Relaxed structures from a DFT study of these cases:
- tetrakis(dimethylamido)molybdenum adsorbed on Si(100)-(2×1), with one H on each dimer atom
- the reaction Si-H* + Mo(NMe2)4 → Si-Mo(NMe2)3* + HNMe2 (Mo(NMe2)4 = tetrakis(dimethylamido)molybdenum) on Si(100)-(2×1), with one H on each dimer atom
- the reaction Si-H* + Mo(NMe2)4 → Si-NMe2* + MoH(NMe2)3 (Mo(NMe2)4 = tetrakis(dimethylamido)molybdenum) on Si(100)-(2×1), with one H on each dimer atom
- the reaction Mo(NMe2)4 → Mo(NMe2)3* + NMe2* (opening one of the surface's Si-Si bonds; Mo(NMe2)4 = tetrakis(dimethylamido)molybdenum) on Si(100)-(2×1), with one H on each dimer atom

They can include metastable forms and reference structures, such as a clean host or a free molecule. Learned potentials proposed many of the starting structures, and made any amorphous part.

A slab (C8H48MoN4Si56), relaxed in r2SCAN+rVV10 with the first 32 atoms held:
117
Lattice="10.8715 0 0 0 10.8715 0 0 0 32.5" pbc="T T F"
H 0.806 0.806 6.005
H 6.239 0.804 6
H 1.912 1.912 6.005
H 7.35 1.914 6
H 3.524 3.524 6.005
H 8.957 3.522 6
H 4.63 4.63 6.005
H 10.068 4.632 6
H 0.804 6.239 6
H 6.242 6.242 6.005
H 7.348 7.348 6.005
H 1.914 7.35 6
H 3.522 8.957 6
H 8.959 8.959 6.005
H 4.632 10.068 6
H 10.066 10.066 6.005
Si 0 0 6.928
Si 5.436 0 6.928
Si 2.718 2.718 6.928
Si 8.154 2.718 6.928
Si 0 5.436 6.928
Si 5.436 5.436 6.928
Si 2.718 8.154 6.928
Si 8.154 8.154 6.928
Si 4.077 1.359 8.287
Si 9.513 1.359 8.287
Si 1.359 4.077 8.287
Si 6.795 4.077 8.287
Si 4.077 6.795 8.287
Si 9.513 6.795 8.287
Si 1.359 9.513 8.287
Si 6.795 9.513 8.287
Si 2.733 0 9.649
Si 8.127 0.026 9.638
Si 5.453 2.697 9.644
Si 10.868 2.735 9.645
Si 8.161 5.42 9.645
Si 2.694 5.459 9.647
Si 0.031 8.121 9.638
Si 5.421 8.157 9.642
Si 4.071 4.076 10.928
Si 9.517 9.51 10.892
Si 1.393 1.402 10.973
Si 9.521 4.082 11.043
Si 6.766 6.764 10.963
Si 4.072 9.502 11.037
Si 6.786 1.359 11.077
Si 1.363 6.793 11.092
Si 8.159 8.154 12.212
Si 0.007 10.867 12.206
Si 2.751 2.783 12.341
Si 5.382 5.402 12.308
Si 8.17 2.735 12.434
Si 5.413 10.841 12.439
Si 10.865 5.415 12.468
Si 2.746 8.161 12.463
Si 9.571 1.272 13.666
Si 4.023 1.388 13.743
Si 6.753 4.133 13.73
Si 9.454 6.878 13.694
Si 6.87 9.439 13.688
Si 1.289 9.582 13.693
Si 1.415 4.065 13.813
Si 4.095 6.71 13.774
Si 2.176 0.506 14.927
Si 0.458 2.198 14.902
Si 7.662 5.966 14.9
Si 5.944 7.65 14.893
Si 10.367 8.673 14.91
Si 8.661 10.362 14.905
H 6.749 1.428 15.05
Si 5.674 2.481 15.01
H 1.532 6.752 15.099
Si 2.543 5.622 15.223
H 2.495 0.132 16.34
H 10.863 2.476 16.295
H 8.031 5.626 16.301
H 5.647 8.044 16.302
H 10.739 8.34 16.319
H 8.309 10.729 16.312
H 10.689 5.204 16.53
N 5.27 2.813 16.673
H 5.687 4.867 16.796
H 4.8 0.787 16.997
H 1.716 3.528 17.143
H 3.776 9.053 17.125
H 2.121 8.42 17.165
C 5.882 3.943 17.347
H 9.804 6.486 17.368
C 5.291 1.619 17.508
H 6.973 3.841 17.465
C 10.47 5.627 17.512
H 2.604 2.145 17.733
C 3.04 8.524 17.742
H 6.315 1.3 17.762
Mo 2.64 5.574 17.753
C 2.081 3.043 18.076
H 9.916 4.881 18.101
N 3.546 7.217 18.13
N 0.818 6.041 18.172
H 5.439 4.047 18.342
H 4.753 1.809 18.443
H 5.53 7.882 18.413
H 2.834 9.143 18.627
H 1.193 2.766 18.66
N 2.947 3.97 18.763
C 4.755 7.301 18.927
H 5.148 6.303 19.127
H 10.783 7.61 19.253
C 0.52 6.713 19.431
H 1.44 7.017 19.933
H 4.548 7.795 19.887
H 10.826 6.063 20.114
C 3.171 3.732 20.165
H 3.751 2.813 20.324
H 3.734 4.562 20.597
H 2.225 3.625 20.715

A slab (C6H41MoN3Si56), relaxed in r2SCAN+rVV10 with the first 32 atoms held:
107
Lattice="10.8715 0 0 0 10.8715 0 0 0 32.5" pbc="T T F"
H 0.806 0.806 6.005
H 6.239 0.804 6
H 1.912 1.912 6.005
H 7.35 1.914 6
H 3.524 3.524 6.005
H 8.957 3.522 6
H 4.63 4.63 6.005
H 10.068 4.632 6
H 0.804 6.239 6
H 6.242 6.242 6.005
H 7.348 7.348 6.005
H 1.914 7.35 6
H 3.522 8.957 6
H 8.959 8.959 6.005
H 4.632 10.068 6
H 10.066 10.066 6.005
Si 0 0 6.928
Si 5.436 0 6.928
Si 2.718 2.718 6.928
Si 8.154 2.718 6.928
Si 0 5.436 6.928
Si 5.436 5.436 6.928
Si 2.718 8.154 6.928
Si 8.154 8.154 6.928
Si 4.077 1.359 8.287
Si 9.513 1.359 8.287
Si 1.359 4.077 8.287
Si 6.795 4.077 8.287
Si 4.077 6.795 8.287
Si 9.513 6.795 8.287
Si 1.359 9.513 8.287
Si 6.795 9.513 8.287
Si 8.131 0.024 9.645
Si 5.46 2.695 9.642
Si 10.845 2.745 9.644
Si 8.179 5.411 9.644
Si 2.693 5.458 9.645
Si 0.022 8.13 9.642
Si 5.416 8.174 9.643
Si 2.74 10.85 9.641
Si 1.358 1.362 10.914
Si 4.082 4.079 10.917
Si 6.798 6.792 10.918
Si 9.512 9.509 10.917
Si 6.802 1.369 11.084
Si 9.511 4.078 11.091
Si 1.348 6.789 11.085
Si 4.077 9.512 11.076
Si 10.869 0.002 12.227
Si 2.72 2.719 12.229
Si 5.448 5.428 12.234
Si 8.162 8.142 12.237
Si 5.442 0.003 12.468
Si 8.146 2.735 12.501
Si 10.855 5.442 12.503
Si 2.715 8.149 12.468
Si 9.589 1.286 13.725
Si 4.012 1.434 13.711
Si 1.437 4.001 13.725
Si 4.156 6.723 13.702
Si 6.869 9.436 13.702
Si 1.282 9.581 13.707
Si 6.74 4.194 13.758
Si 9.4 6.852 13.765
Si 2.232 0.485 14.919
Si 0.537 2.184 14.927
Si 4.938 3.226 14.924
Si 3.244 4.927 14.92
Si 5.947 7.644 14.91
Si 10.361 8.664 14.927
Si 8.657 10.358 14.925
Si 7.659 5.939 15.109
H 8.196 2.958 16.132
H 2.601 0.113 16.321
H 0.2 2.529 16.34
H 5.256 2.86 16.339
H 2.898 5.295 16.328
H 5.482 8.107 16.254
H 10.738 8.352 16.339
H 8.28 10.706 16.33
H 10.268 4.835 16.385
H 0.605 6.112 16.462
C 10.861 5.45 17.083
C 8.124 2.679 17.185
H 7.274 1.992 17.297
H 9.032 2.124 17.462
Mo 8.163 5.721 17.548
H 0.645 4.773 17.645
N 9.974 6.198 17.948
N 7.946 3.857 18.008
H 4.611 6.551 17.982
H 5.337 4.951 18.222
N 6.676 6.55 18.406
H 6.022 8.555 18.394
C 5.348 5.985 18.566
H 7.765 8.33 18.606
H 0.419 7.646 18.699
C 6.784 7.922 18.864
C 10.611 6.861 19.056
C 7.879 3.494 19.417
H 7.033 2.818 19.602
H 5.042 6.016 19.62
H 8.792 2.977 19.747
H 0.328 6.157 19.66
H 9.86 7.327 19.695
H 7.743 4.383 20.036
H 6.657 7.983 19.953

A slab (C6H41MoN3Si56), relaxed in r2SCAN+rVV10 with the first 32 atoms held:
107
Lattice="10.8715 0 0 0 10.8715 0 0 0 32.5" pbc="T T F"
H 0.806 0.806 6.005
H 6.239 0.804 6
H 1.912 1.912 6.005
H 7.35 1.914 6
H 3.524 3.524 6.005
H 8.957 3.522 6
H 4.63 4.63 6.005
H 10.068 4.632 6
H 0.804 6.239 6
H 6.242 6.242 6.005
H 7.348 7.348 6.005
H 1.914 7.35 6
H 3.522 8.957 6
H 8.959 8.959 6.005
H 4.632 10.068 6
H 10.066 10.066 6.005
Si 0 0 6.928
Si 5.436 0 6.928
Si 2.718 2.718 6.928
Si 8.154 2.718 6.928
Si 0 5.436 6.928
Si 5.436 5.436 6.928
Si 2.718 8.154 6.928
Si 8.154 8.154 6.928
Si 4.077 1.359 8.287
Si 9.513 1.359 8.287
Si 1.359 4.077 8.287
Si 6.795 4.077 8.287
Si 4.077 6.795 8.287
Si 9.513 6.795 8.287
Si 1.359 9.513 8.287
Si 6.795 9.513 8.287
Si 8.131 0.024 9.645
Si 5.46 2.695 9.642
Si 10.846 2.745 9.645
Si 8.179 5.412 9.644
Si 2.693 5.458 9.645
Si 0.023 8.13 9.642
Si 5.416 8.174 9.643
Si 2.74 10.85 9.642
Si 1.358 1.362 10.915
Si 4.082 4.079 10.917
Si 6.798 6.793 10.918
Si 9.512 9.509 10.918
Si 6.802 1.369 11.084
Si 9.512 4.078 11.092
Si 1.348 6.788 11.085
Si 4.078 9.512 11.077
Si 10.869 0.002 12.227
Si 2.721 2.719 12.23
Si 5.448 5.429 12.234
Si 8.162 8.142 12.238
Si 5.442 0.003 12.469
Si 8.147 2.734 12.5
Si 10.856 5.442 12.503
Si 2.715 8.149 12.468
Si 9.589 1.286 13.725
Si 4.013 1.434 13.712
Si 1.437 4.001 13.726
Si 4.156 6.722 13.702
Si 6.869 9.435 13.703
Si 1.282 9.581 13.707
Si 6.74 4.194 13.757
Si 9.4 6.852 13.765
Si 2.232 0.485 14.92
Si 0.536 2.183 14.927
Si 4.94 3.226 14.924
Si 3.244 4.926 14.92
Si 5.947 7.643 14.911
Si 10.361 8.664 14.927
Si 8.657 10.358 14.926
Si 7.658 5.938 15.11
H 8.164 2.942 16.158
H 2.601 0.112 16.321
H 0.198 2.526 16.34
H 5.261 2.861 16.339
H 2.899 5.294 16.328
H 5.48 8.105 16.256
H 10.74 8.352 16.339
H 8.28 10.706 16.331
H 10.27 4.829 16.374
H 0.606 6.108 16.452
C 10.862 5.444 17.072
C 8.116 2.671 17.214
H 7.269 1.984 17.349
H 9.03 2.12 17.475
H 0.647 4.768 17.634
Mo 8.164 5.713 17.551
N 9.977 6.192 17.938
N 7.954 3.855 18.032
H 4.609 6.535 17.991
H 5.338 4.936 18.232
N 6.675 6.537 18.41
H 6.019 8.541 18.396
C 5.348 5.97 18.574
H 7.763 8.318 18.603
H 0.43 7.639 18.676
C 6.782 7.909 18.865
C 10.617 6.862 19.041
C 7.913 3.505 19.445
H 5.045 6.003 19.629
H 7.069 2.833 19.654
H 0.33 6.16 19.651
H 9.868 7.339 19.675
H 8.83 2.989 19.763
H 6.659 7.972 19.954
H 7.792 4.4 20.059
